Relaxed structures: amorphous Zr76Mg24 oxide

A learned potential made each cell by melting and quenching, and DFT then relaxed it at 0 K.

A cell of the glass, with its volume free (Mg9O65Zr28), relaxed in r2SCAN+rVV10:
102
Lattice="10.638 0 0 0 10.638 0 0 0 10.638" pbc="T T T"
Zr 1.807 8.928 0.035
O 7.154 6.968 0.19
Mg 5.489 8.143 0.342
O 7.799 1.575 0.618
O 9.257 5.542 0.626
Zr 1.854 2.288 0.667
Zr 4.27 5.266 0.657
Zr 9.289 3.354 0.788
O 0.669 4.076 0.807
O 0.203 7.857 0.821
Zr 8.707 8.111 0.909
O 1.726 0.144 0.967
O 10.475 1.69 1.02
O 2.248 6.047 1.101
O 3.607 8.77 1.17
Mg 3.781 0.031 1.427
O 5.636 3.618 1.438
O 6.904 9.084 1.733
O 9.5 10.069 1.654
O 3.285 1.767 2.073
O 5.168 6.89 2.201
Mg 7.742 0.131 2.407
O 8.383 3.707 2.476
Mg 8.643 5.616 2.674
Zr 0.476 0.272 2.813
O 3.674 4.483 2.819
Zr 1.597 4.848 2.799
O 8.723 7.572 2.924
Zr 4.751 2.632 3.042
O 1.01 2.817 3.046
O 6.42 1.393 3.151
Zr 3.562 8.052 3.2
O 2.329 9.897 3.201
O 10.429 5.598 3.369
Mg 5.379 5.376 3.523
Zr 6.763 8.034 3.589
O 9.307 1.231 3.815
O 1.966 6.807 3.754
O 4.919 9.44 3.834
O 7.207 5.875 4.016
Zr 7.798 2.71 4.143
O 10.459 9.303 4.119
O 7.634 9.816 4.332
O 5.833 3.677 4.469
Zr 0.04 7.296 4.452
O 4.449 6.65 4.601
O 1.174 0.889 4.804
Mg 6.006 0.204 4.876
O 4.348 1.548 4.947
O 1.734 4.448 4.965
Zr 0.441 2.832 5.056
Zr 2.994 10.577 5.067
O 9.125 3.663 5.364
O 2.809 8.624 5.408
Zr 9.287 10.305 5.505
Zr 2.971 6.056 5.743
O 6.671 7.722 5.663
O 7.123 1.711 5.853
O 9.352 6.817 5.903
Zr 7.581 5.891 6.071
O 1.162 6.897 6.339
O 9.763 1.423 6.469
Zr 5.337 2.778 6.524
O 5.251 10.23 6.716
O 1.31 2.679 6.94
O 6.676 4.199 6.867
O 0.195 9.548 6.903
O 3.858 4.534 7.005
O 2.545 0.031 7.107
O 8.27 9.563 7.157
O 3.704 7.163 7.351
Zr 2.192 8.517 7.434
Zr 6.492 8.768 7.446
Zr 8.354 2.79 7.502
Mg 10.464 5.935 7.468
O 8.885 4.786 7.674
Zr 0.664 0.843 7.821
O 4.051 2.133 7.928
O 6.748 6.682 7.953
O 6.568 1.995 8.321
Mg 4.879 5.932 8.348
Zr 2.527 3.531 8.353
Mg 9.707 8.752 8.424
Zr 4.41 0.18 8.618
O 1.09 4.954 8.705
O 9.598 1.784 8.907
O 9.531 6.866 9.067
O 1.368 7.584 9.126
O 5.694 9.306 9.207
O 3.033 9.493 9.178
O 1.757 1.825 9.347
O 0.305 10.12 9.43
Zr 7.827 5.666 9.465
O 5.692 4.567 9.649
O 8.055 3.655 9.838
O 8.458 9.318 9.905
O 4.362 6.73 10.07
Zr 6.161 2.613 10.29
Zr 9.307 0.391 10.402
O 3.154 3.73 10.388
Zr 0.58 6.022 10.412
O 4.777 1.034 10.493

A cell of the glass, with its volume free (Mg9O65Zr28), relaxed in r2SCAN+rVV10:
102
Lattice="10.8393 0 0 0 10.8393 0 0 0 10.8393" pbc="T T T"
O 2.771 10.773 0.02
O 2.719 4.904 0.13
O 9.687 2.179 0.181
Zr 4.946 4.803 0.374
Zr 2.289 6.943 0.557
O 9.426 7.752 0.683
O 0.106 10.801 0.827
O 8.124 10.469 1.013
O 6.507 6.247 1.072
O 4.143 3.093 1.175
Zr 8.464 6.047 1.295
O 0.432 3.761 1.503
O 5.765 0.946 1.579
Zr 5.16 7.771 1.554
O 3.245 8.527 1.594
O 2.287 1.627 1.696
Zr 0.027 1.903 1.83
Mg 9.729 9.343 1.848
O 4.003 5.819 1.988
Zr 2.033 10.254 1.962
Mg 2.043 4.571 2.07
O 1.357 6.464 2.178
O 8.456 4.593 2.611
O 0.627 8.973 2.694
O 5.873 9.298 2.657
Zr 4.411 1.842 2.818
Zr 7.116 10.817 2.882
O 9.195 1.882 3.119
Mg 7.483 3.031 3.086
O 8.715 7.162 3.234
O 5.44 3.786 3.336
O 3.56 10.715 3.352
O 0.85 0.709 3.533
O 8.909 10.065 3.604
O 5.077 7.231 3.776
O 6.38 1.535 3.965
O 2.457 4.553 4.024
Zr 4.324 5.338 3.969
Zr 0.798 7.478 3.997
O 10.717 5.584 4.088
Zr 4.63 9.1 4.527
Zr 8.715 5.329 4.557
O 2.56 8.336 4.649
Zr 10.095 1.056 4.783
O 3.914 2.128 4.836
Zr 8.254 8.457 4.828
Mg 2.418 0.616 4.957
O 7.606 3.655 4.983
O 6.565 9.826 4.974
O 10.296 8.498 5.348
Zr 5.775 2.941 5.53
Zr 0.969 4.601 5.504
O 7.516 6.631 5.542
O 0.212 2.662 5.645
O 4.985 4.801 5.844
O 1.523 6.484 6.002
O 3.639 10.3 6.048
O 0.748 0.256 6.233
O 9.784 4.926 6.319
O 4.652 7.901 6.338
O 8.986 0.589 6.385
Mg 5.897 6.346 6.614
Mg 7.136 10.741 6.737
Zr 2.63 8.008 6.757
O 8.247 9.073 6.784
O 5.824 1.518 7.059
Zr 10.157 9.741 7.131
O 1.904 3.846 7.245
Zr 0.743 2.113 7.701
Zr 4.355 0.185 7.792
O 7.094 3.963 7.775
O 0.902 8.677 7.916
Zr 8.87 4.857 8.088
O 3.356 6.601 8.148
O 9.204 6.872 8.187
O 5.948 9.77 8.168
O 2.519 1.001 8.372
O 6.405 6.88 8.42
Mg 7.775 8.255 8.42
O 10.104 3.317 8.487
O 3.319 9.287 8.538
O 10.806 0.436 8.772
Zr 2.568 4.871 8.873
Zr 4.929 8.016 9.022
Zr 6.292 2.698 9.135
O 9.336 9.3 9.196
O 4.348 3.799 9.342
Zr 1.58 10.079 9.407
O 7.493 1.054 9.482
O 0.984 5.978 9.65
O 4.851 1.188 9.675
O 1.537 2.936 9.674
Zr 10.321 7.369 9.755
Zr 9.215 0.401 10.287
O 9.293 5.373 10.328
Mg 10.667 3.852 10.427
Zr 3.109 1.995 10.552
O 4.296 6.82 10.58
O 1.166 8.473 10.588
O 5.734 8.903 10.718
Mg 6.176 10.816 10.717
O 6.631 3.732 10.755

A cell of the glass, with its volume free (Mg9O65Zr28), relaxed in r2SCAN+rVV10:
102
Lattice="10.6887 0 0 0 10.6887 0 0 0 10.6887" pbc="T T T"
Zr 7.986 2.894 0.295
Zr 8.417 7.751 0.535
Mg 0.814 9.192 0.537
O 2.65 10.336 0.475
O 6.741 6.667 0.661
Zr 6.422 0.034 0.841
O 10.301 3.057 0.781
O 6.227 4.021 0.778
O 3.776 5.128 0.755
O 4.752 1.552 0.885
Zr 3.751 8.577 0.855
O 2.225 2.338 1.148
O 0.107 0.282 1.391
O 1.947 7.795 1.359
O 7.91 1.208 1.55
O 0.912 5.273 1.485
Zr 4.329 3.481 1.733
O 9.972 8.658 1.848
O 4.851 9.973 2.02
O 8.818 6.405 2.133
Mg 3.298 0.73 2.248
O 8.277 3.72 2.214
O 7.38 9.374 2.188
Zr 7.064 5.361 2.314
Mg 2.889 6.176 2.264
Zr 0.975 3.382 2.447
O 4.371 7.552 2.458
Zr 9.299 10.543 2.624
Zr 0.057 6.828 2.683
O 2.814 4.361 3.014
O 5.606 4.21 3.337
O 10.187 1.801 3.364
O 4.088 2.189 3.479
Zr 5.74 8.798 3.533
O 10.524 4.736 3.721
O 6.442 6.831 3.8
O 2.501 0.117 3.941
O 1.724 6.829 3.956
Zr 8.895 3.248 4.131
Mg 5.829 2.239 4.296
O 1.515 2.712 4.267
O 5.555 0.151 4.423
O 10.164 10.145 4.414
O 7.83 4.924 4.55
O 7.675 1.73 4.695
O 9.931 7.112 4.655
Zr 0.902 0.916 4.911
Zr 3.23 3.617 4.909
O 7.433 9.044 4.878
Mg 8.041 7.178 4.983
O 3.952 5.716 5.063
O 4.378 8.756 5.19
Zr 5.919 5.329 5.272
Zr 3.823 0.107 5.608
Zr 2.931 7.376 5.572
Mg 0.059 8.641 5.553
Zr 0.234 5.339 5.689
Zr 7.109 0.04 5.887
O 9.984 3.43 5.901
O 5.227 3.493 5.903
O 1.83 9.621 6.022
O 2.819 1.759 6.155
O 1.924 4.381 6.338
O 6.962 6.48 6.58
O 1.119 7.091 6.586
O 5.539 1.052 6.792
O 0.353 1.087 6.952
O 8.452 0.793 7.23
O 9.69 5.721 7.357
O 3.92 7.316 7.389
O 10.107 9.043 7.409
O 7.798 3.549 7.563
Zr 9.589 2.488 7.661
O 6.843 9.442 7.658
Mg 2.121 2.815 7.781
O 3.644 10.181 7.884
Zr 5.861 2.788 7.994
Zr 1.399 10.106 7.981
Zr 7.755 5.592 8.234
Zr 5.042 8.752 8.296
Zr 10.603 7.267 8.458
O 3.959 2.662 8.744
O 5.901 4.87 8.684
Zr 8.694 10.067 8.66
O 0.417 3.181 8.915
Mg 2.839 6.747 8.913
O 1.269 5.693 9.027
O 8.432 7.488 9.014
O 1.655 8.364 9.021
O 1.931 1.113 9.07
O 9.162 1.545 9.607
O 10.615 10.158 9.609
O 6.54 1.798 9.684
Zr 3.825 0.927 9.843
O 4.42 7.448 9.902
O 8.72 4.612 9.96
O 5.093 9.935 10.058
Zr 0.064 4.843 10.355
Mg 5.327 5.629 10.409
O 7.835 9.649 10.426
Zr 0.415 1.423 10.474
O 10.258 6.932 10.544

A cell of the glass, with its volume free (Mg8O64Zr28), relaxed in r2SCAN+rVV10:
100
Lattice="10.6929 0 0 0 10.6929 0 0 0 10.6929" pbc="T T T"
Zr 6.131 4.789 0.33
O 8.114 9.143 0.285
Zr 5.903 8.783 0.526
O 1.326 8.971 0.491
O 4.006 4.871 0.671
O 5.652 6.782 0.723
O 6.702 2.887 0.836
Zr 2.4 3.653 1.03
O 8.121 5.644 1.078
O 0.675 4.881 1.229
Zr 9.995 9.513 1.195
O 4.255 2.227 1.339
O 2.095 0.418 1.375
O 2.857 7.252 1.377
O 10.151 7.25 1.53
O 4.486 9.699 1.674
O 9.387 0.691 1.852
Zr 2.503 9.145 2.28
Zr 4.409 6.129 2.441
O 6.499 0.644 2.516
Mg 0.494 1.327 2.513
O 5.883 4.664 2.455
O 6.614 8.41 2.463
Mg 3.281 1.285 2.699
Zr 5.927 2.644 2.732
Zr 8.204 7.096 2.657
O 1.915 2.708 2.764
O 2.71 5.094 2.867
Zr 0.845 6.086 2.96
O 0.624 9.991 2.98
O 8.922 9.135 3.125
Zr 8.427 0.683 3.637
O 4.229 7.875 3.599
Zr 5.512 9.692 3.616
O 1.567 7.813 3.675
O 9.892 6.888 4.046
O 3.461 10.494 4.006
O 10.042 1.825 4.105
O 4.355 2.431 4.078
O 7.215 6.262 4.144
O 7.211 2.678 4.32
O 4.581 5.327 4.52
Zr 10.565 8.858 4.456
Zr 2.966 3.874 4.583
O 1.036 4.823 4.72
O 9.162 4.429 4.783
O 6.768 0.137 4.906
Zr 7.218 4.592 5.235
O 6.041 8.588 5.33
O 9.252 10.308 5.347
O 1.811 2.2 5.381
Zr 10.573 3.19 5.487
Zr 4.644 7.128 5.507
Zr 2.781 0.505 5.898
Mg 9.694 6.145 5.86
O 1.102 9.883 5.864
Mg 6.07 1.586 6.082
O 2.869 6.822 6.253
O 8.468 7.622 6.426
Zr 7.602 9.481 6.361
O 3.291 4.176 6.66
O 3.754 9.279 6.706
O 5.871 5.997 6.773
O 0.426 7.129 6.833
Mg 2.002 8.454 6.829
Mg 10.405 0.295 6.93
O 4.356 1.071 6.897
O 6.394 3.353 6.879
O 8.394 5.075 6.992
O 9.479 2.202 7.111
O 0.606 4.056 7.296
O 6.743 0.232 7.539
Zr 1.774 5.62 7.501
Zr 4.833 4.523 7.865
O 9.228 9.72 7.915
O 1.226 0.945 8.047
Zr 7.523 6.758 8.012
O 6.548 8.516 8.172
Zr 4.89 10.017 8.206
Zr 8.182 3.365 8.258
Mg 10.465 8.11 8.451
Mg 0.476 2.718 8.722
O 3.488 5.884 8.747
O 1.689 8.874 8.747
O 6.844 5.056 9.102
O 9.075 6.998 9.294
O 7.596 1.828 9.407
O 0.98 6.285 9.425
Zr 8.199 10.583 9.426
O 3.766 0.533 9.526
O 4.986 3.327 9.466
O 9.63 3.951 9.548
O 4.325 8.556 9.735
Zr 1.741 0.195 9.935
Zr 2.627 7.468 10.043
O 6.158 10.486 10.052
O 10.208 10.669 10.165
O 1.602 2.464 10.322
Zr 5.385 1.663 10.434
Zr 9.882 5.669 10.644

A cell of the glass, with its volume free (Mg9O63Zr27), relaxed in r2SCAN+rVV10:
99
Lattice="10.7637 0 0 0 10.7637 0 0 0 10.7637" pbc="T T T"
Mg 7.193 4.273 0.152
O 5.997 6.043 0.22
O 5.24 3.41 0.324
O 0.731 8.037 0.44
Zr 2.693 8.632 0.616
Zr 7.366 7.692 0.716
Mg 8.464 0.693 0.84
Zr 3.895 1.619 0.81
Zr 0.844 2.871 0.775
O 10.293 10.568 1.047
O 0.506 4.859 1.055
Zr 4.124 5.042 1.108
O 9.154 7.028 1.147
O 9.707 2.391 1.291
O 2.838 3.515 1.272
O 7.55 9.581 1.343
O 3.544 10.333 1.349
O 3.048 6.811 1.706
O 7.696 4.427 2.04
O 7.341 1.576 2.285
O 1.242 1.55 2.516
O 6.691 7.434 2.603
O 1.785 9.091 2.724
O 4.185 1.621 2.815
Zr 8.73 3.035 2.893
O 4.893 4.879 2.868
Zr 0.088 10.367 2.927
Mg 9.663 7.163 3.015
O 5.494 10.224 3.165
Mg 6.713 5.58 3.276
O 9.389 9.076 3.436
Zr 7.237 9.263 3.356
Zr 3.463 10.403 3.486
Zr 2.328 7.187 3.589
Zr 6 1.485 3.778
O 9.775 1.107 3.915
O 10.409 3.784 4.089
O 0.476 6.662 4.061
O 8.574 6.018 4.186
Zr 0.922 2.221 4.403
O 3.702 8.527 4.4
Mg 4.134 4.386 4.618
O 1.529 0.088 4.661
O 7.259 0.135 4.817
O 7.709 2.74 4.788
O 3.293 6.089 4.955
O 5.262 2.886 5.085
O 2.589 3.042 5.139
O 6.514 8.32 5.106
O 4.432 0.495 5.22
O 6.1 5.494 5.275
Zr 10.077 5.346 5.391
Mg 7.597 6.739 5.71
Zr 8.8 1.044 5.816
Zr 4.779 7.304 5.802
Mg 5.859 10.073 5.959
O 0.046 1.709 6.235
Zr 3.769 2.009 6.441
Zr 6.598 3.795 6.431
O 9.536 10.009 6.444
O 9.24 7.211 6.647
Zr 0.75 10.464 6.631
O 8.697 4.491 6.75
O 0.889 5.426 6.654
O 4.375 4.254 6.933
O 4.583 9.066 6.927
O 1.441 8.584 7.127
O 6.504 7.117 7.326
O 2.637 0.396 7.412
O 5.589 2.069 7.527
O 8.118 2.068 7.465
O 7.05 10.228 7.477
O 3.717 6.832 7.595
Mg 0.196 7.143 7.642
Zr 2.546 5.101 7.828
Zr 8.144 8.549 7.899
O 2.831 2.989 8.242
Zr 3.118 8.971 8.194
O 0.19 0.22 8.533
O 6.396 4.535 8.553
Zr 9.136 3.536 8.712
Mg 1.529 1.622 8.792
Zr 7.009 0.91 8.911
Zr 5.452 6.617 9.029
Zr 4.822 3.319 9.059
O 1.201 6.123 9.079
O 9.809 8.084 9.078
O 0.149 3.011 9.446
O 6.947 8.05 9.525
O 3.864 5.139 9.582
O 8.494 10.546 9.722
O 8.927 5.15 9.849
O 1.985 9.662 9.786
O 5.159 1.203 9.898
O 4.063 8.069 9.882
O 7.817 2.543 9.967
Zr 10.61 9.709 10.023
O 2.151 1.541 10.615
Zr 10.598 6.217 10.621

A cell of the glass, with its volume free (Mg9O65Zr28), relaxed in r2SCAN+rVV10:
102
Lattice="10.7499 0 0 0 10.7499 0 0 0 10.7499" pbc="T T T"
Zr 1.239 9.869 0.057
O 10.527 0.581 0.182
Zr 0.327 4.832 0.359
O 8.871 3.937 0.817
O 5.524 0.035 0.91
O 3.41 2.497 0.885
Zr 9.523 7.633 0.876
O 7.677 1.247 1.04
Zr 9.554 2.003 1.1
O 2.236 5.365 1.07
O 4.928 6.097 1.09
O 6.18 3.548 1.227
O 7.685 6.495 1.196
O 0.608 8.462 1.434
Mg 4.133 4.258 1.514
O 3.209 7.935 1.597
Zr 7.398 9.952 1.556
O 0.46 3.199 1.775
O 10.498 6.106 1.82
Zr 3.852 9.929 2.002
O 1.849 10.663 2.091
Zr 7.659 4.759 2.326
O 9.066 9.175 2.316
Zr 5.884 1.831 2.36
Mg 1.507 6.948 2.517
O 5.944 8.77 2.489
Mg 2.646 1.811 2.587
O 9.694 1.432 3.034
O 4.285 0.805 3.078
Zr 4.779 7.131 3.088
Mg 0.381 9.664 3.087
O 4.424 3.385 3.335
O 7.138 0.291 3.371
O 7.001 2.915 3.728
O 9.077 4.518 3.68
O 6.176 5.602 3.655
O 3.1 6.179 3.715
Zr 0.092 3.102 3.79
O 3.683 8.894 3.833
O 1.794 2.3 4.22
O 0.728 7.856 4.297
Mg 6.55 9.438 4.423
Zr 8.687 0.766 4.742
O 0.648 4.869 4.663
Zr 5.629 3.918 4.801
O 10.622 10.464 5.008
O 5.693 7.816 5.141
O 8.69 6.865 5.302
Zr 2.062 6.278 5.443
O 8.284 9.565 5.374
O 9.664 2.528 5.504
O 5.434 10.576 5.536
Zr 9.607 5.103 5.65
Zr 10.033 8.457 5.687
Mg 2.804 2.46 5.849
Zr 3.798 9.42 5.761
O 2.71 0.318 6.022
O 7.449 1.443 6.25
O 4.742 2.715 6.31
O 7.689 4.547 6.319
Zr 6.869 6.699 6.317
O 2.614 4.594 6.449
O 5.291 5.37 6.406
O 3.158 7.58 6.533
O 0.319 6.454 6.722
Zr 0.884 0.27 6.859
Zr 5.669 0.976 7.15
O 1.303 2.261 7.226
O 0.684 9.029 7.167
Zr 8.454 2.797 7.449
O 10.06 4.18 7.51
O 9.098 8.063 7.638
O 9.636 0.436 7.797
O 4.514 9.609 7.764
Zr 1.335 4.164 7.965
Mg 4.446 7.652 8.041
Zr 5.053 4.281 8.119
O 6.467 7.375 8.128
O 6.506 2.78 8.288
Zr 0.304 7.423 8.627
O 6.816 10.655 8.64
Zr 8.58 9.63 8.703
O 3.308 3.551 8.813
O 4.444 1.209 8.874
O 1.457 0.389 8.991
O 4.3 6.004 9.113
Mg 10.598 1.548 9.188
O 1.458 5.733 9.335
O 8.899 2.457 9.406
O 6.574 4.95 9.503
O 1.953 8.21 9.656
Zr 5.049 10.156 9.685
Zr 2.802 1.881 9.847
O 0.922 3.107 9.833
O 10.186 8.957 9.883
O 9.902 6.349 10.032
O 4.795 8.202 10.14
Mg 7.295 3.269 10.265
Zr 6.327 6.737 10.308
O 7.647 8.766 10.546
Zr 3.115 6.761 10.6
O 3.221 10.506 10.724
